Relaxed structures from a DFT study of these cases:
- the In-Pt pair (In on Ag's site and Pt on Ag's site) in Ag (Fm-3m); 108-site supercell
- In on Ag's site in Ag (Fm-3m); 108-site supercell
- Pt on Ag's site in Ag (Fm-3m); 108-site supercell

They can include metastable forms, forms that only their symmetry keeps from distorting, and reference structures, such as a clean host or a free molecule. Many lattices were held, and may come from another functional. Learned potentials proposed many of the starting structures, and made any amorphous part.

A supercell with Pt in place of Ag (107 Ag and 1 Pt atoms), relaxed in r2SCAN:
108
Lattice="0 -12.3201 0 -12.3201 0 0 0 0 -12.3201" pbc="T T T"
Ag -8.216 -12.318 -12.318
Ag -4.104 -12.318 -12.318
Ag 0 -12.305 -12.305
Ag -10.282 -10.267 -12.305
Ag -2.038 -10.267 -12.305
Ag -8.216 -8.215 -12.318
Ag -4.104 -8.215 -12.318
Ag 0 -8.229 -12.305
Ag -10.269 -6.162 -12.318
Ag -2.051 -6.162 -12.318
Ag -10.269 -2.051 -12.318
Ag -2.051 -2.051 -12.318
Ag -10.282 -12.305 -10.267
Ag -2.038 -12.305 -10.267
Ag -8.205 -10.267 -10.267
Ag -4.115 -10.267 -10.267
Pt 0 -10.267 -10.267
Ag -10.282 -8.229 -10.267
Ag -6.16 -8.211 -10.267
Ag -2.038 -8.229 -10.267
Ag -8.222 -6.168 -10.267
Ag -4.098 -6.168 -10.267
Ag 0 -6.152 -10.267
Ag -10.265 -4.107 -10.267
Ag -6.16 -4.107 -10.267
Ag -2.056 -4.107 -10.267
Ag 0 -2.062 -10.267
Ag -8.222 -2.045 -10.267
Ag -4.098 -2.045 -10.267
Ag -6.16 -0.002 -10.267
Ag -8.216 -12.318 -8.215
Ag -4.104 -12.318 -8.215
Ag 0 -12.305 -8.229
Ag -10.282 -10.267 -8.229
Ag -6.16 -10.267 -8.211
Ag -2.038 -10.267 -8.229
Ag -8.216 -8.215 -8.215
Ag -4.104 -8.215 -8.215
Ag 0 -8.229 -8.229
Ag -10.269 -6.162 -8.215
Ag -6.16 -6.161 -8.215
Ag -2.051 -6.162 -8.215
Ag -8.215 -4.107 -8.215
Ag -4.106 -4.107 -8.215
Ag 0 -4.107 -8.211
Ag -10.269 -2.051 -8.215
Ag -6.16 -2.052 -8.215
Ag -2.051 -2.051 -8.215
Ag -10.269 -12.318 -6.162
Ag -2.051 -12.318 -6.162
Ag -8.222 -10.267 -6.168
Ag -4.098 -10.267 -6.168
Ag 0 -10.267 -6.152
Ag -10.269 -8.215 -6.162
Ag -6.16 -8.215 -6.161
Ag -2.051 -8.215 -6.162
Ag -8.215 -6.161 -6.161
Ag -4.106 -6.161 -6.161
Ag 0 -6.168 -6.168
Ag -10.268 -4.107 -6.161
Ag -6.16 -4.107 -6.16
Ag -2.052 -4.107 -6.161
Ag -8.215 -2.052 -6.161
Ag -4.106 -2.052 -6.161
Ag 0 -2.045 -6.168
Ag -6.16 0.001 -6.161
Ag -10.265 -10.267 -4.107
Ag -6.16 -10.267 -4.107
Ag -2.056 -10.267 -4.107
Ag -8.215 -8.215 -4.107
Ag -4.106 -8.215 -4.107
Ag 0 -8.211 -4.107
Ag -10.268 -6.161 -4.107
Ag -6.16 -6.16 -4.107
Ag -2.052 -6.161 -4.107
Ag -8.213 -4.107 -4.107
Ag -4.107 -4.107 -4.107
Ag 0 -4.107 -4.107
Ag -10.268 -2.052 -4.107
Ag -6.16 -2.054 -4.107
Ag -2.052 -2.052 -4.107
Ag -8.215 0.001 -4.107
Ag -4.106 0.001 -4.107
Ag 0 -0.002 -4.107
Ag -10.269 -12.318 -2.051
Ag -2.051 -12.318 -2.051
Ag 0 -10.267 -2.062
Ag -10.269 -8.215 -2.051
Ag -6.16 -8.215 -2.052
Ag -2.051 -8.215 -2.051
Ag -8.215 -6.161 -2.052
Ag -4.106 -6.161 -2.052
Ag -10.268 -4.107 -2.052
Ag -6.16 -4.107 -2.054
Ag -2.052 -4.107 -2.052
Ag -8.215 -2.052 -2.052
Ag -4.106 -2.052 -2.052
Ag -6.16 0.001 -2.052
Ag -8.222 -10.267 -2.045
Ag -4.098 -10.267 -2.045
Ag 0 -6.168 -2.045
Ag 0 -2.045 -2.045
Ag -6.16 -10.267 -0.002
Ag -6.16 -6.161 0.001
Ag -8.215 -4.107 0.001
Ag -4.106 -4.107 0.001
Ag 0 -4.107 -0.002
Ag -6.16 -2.052 0.001

A supercell with In in place of Ag and Pt in place of Ag (106 Ag, 1 In and 1 Pt atoms), relaxed in r2SCAN:
108
Lattice="0 -12.3201 0 -12.3201 0 0 0 0 -12.3201" pbc="T T T"
Ag -4.103 -8.216 -12.319
Ag -6.158 -6.156 -12.319
Ag -2.051 -6.164 -12.319
Ag -8.215 -4.101 -12.316
Ag -4.111 -4.109 -12.319
Ag -6.166 -2.051 -12.316
Ag -10.267 -2.037 -12.302
Ag -8.23 0 -12.302
Pt -10.292 -12.295 -10.267
In -12.257 -10.329 -10.267
Ag -8.219 -10.28 -10.267
Ag -4.111 -10.269 -10.267
Ag -10.243 -8.194 -10.267
Ag -6.162 -8.217 -10.267
Ag -2.047 -8.22 -10.267
Ag -12.318 -6.156 -10.267
Ag -8.204 -6.156 -10.267
Ag -4.105 -6.162 -10.267
Ag -10.261 -4.117 -10.267
Ag -6.169 -4.098 -10.267
Ag -2.049 -4.104 -10.267
Ag -4.111 -2.063 -10.267
Ag -12.306 -2.048 -10.267
Ag -8.234 -2.032 -10.267
Ag -6.15 -0.005 -10.267
Ag -2.072 -0.024 -10.267
Ag -10.235 -10.271 -8.181
Ag -6.159 -10.269 -8.212
Ag -2.056 -10.277 -8.205
Ag -12.31 -8.211 -8.205
Ag -8.203 -8.209 -8.21
Ag -4.103 -8.216 -8.215
Ag -10.261 -6.159 -8.209
Ag -6.158 -6.156 -8.215
Ag -2.051 -6.164 -8.215
Ag -12.317 -4.108 -8.212
Ag -8.215 -4.101 -8.218
Ag -4.111 -4.109 -8.215
Ag -6.166 -2.051 -8.218
Ag -2.058 -2.064 -8.21
Ag -10.267 -2.037 -8.232
Ag -12.316 -0.032 -8.181
Ag -8.23 0 -8.232
Ag -4.107 -0.005 -8.209
Ag -6.17 -12.318 -6.17
Ag -8.203 -10.265 -6.152
Ag -4.108 -10.267 -6.161
Ag -10.261 -8.212 -6.158
Ag -6.156 -8.209 -6.159
Ag -2.053 -8.214 -6.162
Ag -8.213 -6.151 -6.16
Ag -4.11 -6.157 -6.159
Ag 0 -6.159 -6.161
Ag -10.269 -4.096 -6.17
Ag -6.167 -4.1 -6.162
Ag -2.058 -4.111 -6.159
Ag -4.116 -2.054 -6.16
Ag -0.002 -2.064 -6.152
Ag -8.219 -2.047 -6.164
Ag -2.054 -0.006 -6.158
Ag -12.319 -10.268 -6.149
Ag -10.263 -0.004 -6.143
Ag -8.209 -12.317 -4.107
Ag -10.26 -10.261 -4.107
Ag -6.157 -10.262 -4.107
Ag -2.06 -10.267 -4.107
Ag -8.209 -8.205 -4.107
Ag -4.107 -8.21 -4.107
Ag 0 -8.207 -4.107
Ag -10.268 -6.151 -4.107
Ag -6.162 -6.152 -4.107
Ag -2.057 -6.16 -4.107
Ag -8.219 -4.097 -4.107
Ag -4.115 -4.104 -4.107
Ag -0.005 -4.11 -4.107
Ag -10.27 -2.058 -4.107
Ag -2.062 -2.058 -4.107
Ag -6.17 -2.048 -4.107
Ag -4.116 0.001 -4.107
Ag -0.005 -0.007 -4.107
Ag -12.319 -10.268 -2.064
Ag -8.203 -10.265 -2.061
Ag -4.108 -10.267 -2.052
Ag -10.261 -8.212 -2.055
Ag -6.156 -8.209 -2.055
Ag -2.053 -8.214 -2.051
Ag -8.213 -6.151 -2.053
Ag -4.11 -6.157 -2.054
Ag 0 -6.159 -2.052
Ag -6.167 -4.1 -2.051
Ag -2.058 -4.111 -2.055
Ag -4.116 -2.054 -2.053
Ag -0.002 -2.064 -2.061
Ag -10.263 -0.004 -2.07
Ag -2.054 -0.006 -2.055
Ag -6.17 -12.318 -2.044
Ag -10.269 -4.096 -2.044
Ag -8.219 -2.047 -2.049
Ag -10.235 -10.271 -0.032
Ag -6.159 -10.269 -0.001
Ag -2.056 -10.277 -0.008
Ag -12.31 -8.211 -0.008
Ag -8.203 -8.209 -0.003
Ag -10.261 -6.159 -0.004
Ag -12.317 -4.108 -0.001
Ag -2.058 -2.064 -0.003
Ag -12.316 -0.032 -0.032
Ag -4.107 -0.005 -0.004

A supercell with In in place of Ag and Pt in place of Ag (106 Ag, 1 In and 1 Pt atoms), relaxed in r2SCAN:
108
Lattice="0 -12.3201 0 -12.3201 0 0 0 0 -12.3201" pbc="T T T"
Ag -4.113 -12.309 -12.309
Ag -6.146 -10.267 -12.311
Ag -4.113 -8.224 -12.309
Ag -6.146 -12.311 -10.267
In -12.307 -10.267 -10.267
Ag -8.214 -10.267 -10.267
Pt -4.124 -10.267 -10.267
Ag -10.245 -8.192 -10.267
Ag -6.146 -8.222 -10.267
Ag -2.089 -8.214 -10.267
Ag -8.199 -6.163 -10.267
Ag -0.01 -6.16 -10.267
Ag -4.111 -6.148 -10.267
Ag -10.261 -4.107 -10.267
Ag -6.161 -4.107 -10.267
Ag -2.057 -4.107 -10.267
Ag -8.199 -2.051 -10.267
Ag -4.111 -2.066 -10.267
Ag -0.01 -2.053 -10.267
Ag -10.245 -0.022 -10.267
Ag -2.089 0.001 -10.267
Ag -4.113 -12.309 -8.224
Ag -10.245 -10.267 -8.192
Ag -6.146 -10.267 -8.222
Ag -2.089 -10.267 -8.214
Ag -8.206 -8.212 -8.212
Ag -4.113 -8.224 -8.224
Ag -0.002 -8.199 -8.199
Ag -10.264 -6.158 -8.212
Ag -6.158 -6.159 -8.214
Ag -2.059 -6.159 -8.214
Ag -8.209 -4.107 -8.213
Ag -4.109 -4.107 -8.21
Ag -0.001 -4.107 -8.209
Ag -10.264 -2.056 -8.212
Ag -6.158 -2.055 -8.214
Ag -2.059 -2.054 -8.214
Ag -8.206 -0.002 -8.212
Ag -0.002 -0.014 -8.199
Ag -8.199 -10.267 -6.163
Ag -0.01 -10.267 -6.16
Ag -10.264 -8.212 -6.158
Ag -6.158 -8.214 -6.159
Ag -2.059 -8.214 -6.159
Ag -8.21 -6.159 -6.159
Ag -4.108 -6.167 -6.167
Ag -0.002 -6.158 -6.158
Ag -10.266 -4.107 -6.158
Ag -6.158 -4.107 -6.16
Ag -2.055 -4.107 -6.159
Ag -8.21 -2.055 -6.159
Ag -0.002 -2.055 -6.158
Ag -4.108 -2.047 -6.167
Ag -10.264 -0.002 -6.158
Ag -6.158 0.001 -6.159
Ag -2.059 0 -6.159
Ag -4.111 -10.267 -6.148
Ag -10.261 -10.267 -4.107
Ag -6.161 -10.267 -4.107
Ag -2.057 -10.267 -4.107
Ag -8.209 -8.213 -4.107
Ag -4.109 -8.21 -4.107
Ag -0.001 -8.209 -4.107
Ag -10.266 -6.158 -4.107
Ag -6.158 -6.16 -4.107
Ag -2.055 -6.159 -4.107
Ag -8.212 -4.107 -4.107
Ag -4.107 -4.107 -4.107
Ag -0.001 -4.107 -4.107
Ag -10.266 -2.056 -4.107
Ag -6.158 -2.054 -4.107
Ag -2.055 -2.054 -4.107
Ag -8.209 0 -4.107
Ag -4.109 -0.003 -4.107
Ag -0.001 -0.004 -4.107
Ag -8.199 -10.267 -2.051
Ag -4.111 -10.267 -2.066
Ag -0.01 -10.267 -2.053
Ag -10.264 -8.212 -2.056
Ag -6.158 -8.214 -2.055
Ag -2.059 -8.214 -2.054
Ag -8.21 -6.159 -2.055
Ag -0.002 -6.158 -2.055
Ag -10.266 -4.107 -2.056
Ag -6.158 -4.107 -2.054
Ag -2.055 -4.107 -2.054
Ag -8.21 -2.055 -2.055
Ag -0.002 -2.055 -2.055
Ag -10.264 -0.002 -2.056
Ag -6.158 0.001 -2.055
Ag -2.059 0 -2.054
Ag -4.108 -6.167 -2.047
Ag -4.108 -2.047 -2.047
Ag -10.245 -10.267 -0.022
Ag -2.089 -10.267 0.001
Ag -8.206 -8.212 -0.002
Ag -0.002 -8.199 -0.014
Ag -10.264 -6.158 -0.002
Ag -6.158 -6.159 0.001
Ag -2.059 -6.159 0
Ag -8.209 -4.107 0
Ag -4.109 -4.107 -0.003
Ag -0.001 -4.107 -0.004
Ag -10.264 -2.056 -0.002
Ag -6.158 -2.055 0.001
Ag -2.059 -2.054 0
Ag -8.206 -0.002 -0.002
Ag -0.002 -0.014 -0.014

A supercell with In in place of Ag and Pt in place of Ag (106 Ag, 1 In and 1 Pt atoms), relaxed in r2SCAN:
108
Lattice="0 -12.3201 0 -12.3201 0 0 0 0 -12.3201" pbc="T T T"
In -12.314 -10.273 -10.27
Ag -8.205 -10.27 -10.27
Ag -4.116 -10.268 -10.268
Ag -10.249 -8.206 -10.277
Ag -6.161 -8.208 -10.268
Ag -2.069 -8.198 -10.268
Ag -12.319 -6.151 -10.268
Ag -8.211 -6.156 -10.268
Ag -4.11 -6.157 -10.268
Ag -10.261 -4.098 -10.276
Ag -6.161 -4.106 -10.269
Ag -2.058 -4.106 -10.268
Ag -12.317 -2.062 -10.27
Ag -8.211 -2.056 -10.27
Ag -4.111 -2.055 -10.268
Ag -10.249 -0.018 -10.254
Ag -6.169 -0.006 -10.276
Ag -2.061 -0.018 -10.277
Ag -10.247 -10.268 -8.193
Ag -6.161 -10.268 -8.207
Ag -2.067 -10.271 -8.193
Ag -12.316 -8.2 -8.193
Ag -8.212 -8.212 -8.21
Ag -4.109 -8.212 -8.212
Ag -10.264 -6.157 -8.211
Ag -6.16 -6.158 -8.214
Ag -2.055 -6.158 -8.212
Ag -12.319 -4.106 -8.207
Ag -8.211 -4.106 -8.212
Ag -4.108 -4.107 -8.214
Ag -10.262 -2.061 -8.208
Ag -6.16 -2.055 -8.212
Ag -2.055 -2.055 -8.21
Ag -12.319 -0.02 -8.193
Ag -8.206 -0.005 -8.208
Ag -4.11 -0.003 -8.211
Ag -8.21 -10.269 -6.152
Ag -4.11 -10.268 -6.155
Ag -6.161 -8.213 -6.157
Ag -2.055 -8.211 -6.156
Ag -12.319 -6.157 -6.155
Ag -8.212 -6.158 -6.157
Ag -4.109 -6.158 -6.16
Ag -6.161 -4.106 -6.159
Ag -2.053 -4.106 -6.157
Ag -12.317 -2.056 -6.152
Ag -8.213 -2.054 -6.155
Ag -4.109 -2.055 -6.157
Ag -10.261 -0.005 -6.161
Ag -12.316 -10.271 -6.146
Ag -10.263 -8.219 -6.147
Ag -10.266 -4.099 -6.148
Ag -6.168 -0.001 -6.148
Ag -2.047 -0.004 -6.147
Ag -10.261 -10.283 -4.088
Ag -6.161 -10.268 -4.105
Ag -2.058 -10.269 -4.106
Ag -12.318 -8.209 -4.106
Ag -8.213 -8.214 -4.105
Ag -4.11 -8.212 -4.107
Ag -10.266 -6.156 -4.109
Ag -6.162 -6.158 -4.107
Ag -2.054 -6.157 -4.107
Ag -8.215 -4.104 -4.105
Ag -4.109 -4.105 -4.107
Ag 0.001 -4.105 -4.105
Ag -6.163 -2.052 -4.105
Ag -2.053 -2.054 -4.105
Ag -10.265 -2.043 -4.089
Ag -12.304 -0.006 -4.088
Ag -8.224 -0.002 -4.089
Ag -4.11 -0.001 -4.109
Ag -12.306 -10.28 -2.066
Ag -8.224 -10.28 -2.058
Ag -4.111 -10.263 -2.058
Ag -10.264 -8.2 -2.057
Ag -6.169 -8.219 -2.057
Ag -2.049 -8.218 -2.058
Ag -8.21 -6.156 -2.056
Ag -4.11 -6.157 -2.056
Ag -0.004 -6.155 -2.058
Ag -10.267 -4.115 -2.056
Ag -6.17 -4.097 -2.054
Ag -2.047 -4.098 -2.057
Ag -4.11 -2.056 -2.056
Ag -12.307 -2.042 -2.058
Ag -8.226 -2.041 -2.054
Pt -10.261 -0.006 -2.058
Ag -6.151 0.001 -2.056
Ag -2.066 -0.003 -2.057
Ag -10.253 -10.281 -0.033
Ag -6.163 -10.269 -0.009
Ag -2.069 -10.268 -0.021
Ag -12.319 -8.198 -0.021
Ag -8.212 -8.212 -0.006
Ag -4.11 -8.212 -0.005
Ag -10.264 -6.156 -0.001
Ag -6.162 -6.157 -0.002
Ag -2.055 -6.157 -0.005
Ag -12.318 -4.104 -0.009
Ag -8.214 -4.104 -0.004
Ag -4.11 -4.105 -0.002
Ag -6.163 -2.053 -0.004
Ag -2.055 -2.055 -0.006
Ag -10.266 -2.041 -0.019
Ag -12.306 -0.014 -0.033
Ag -8.226 -0.001 -0.019
Ag -4.111 -0.002 -0.001
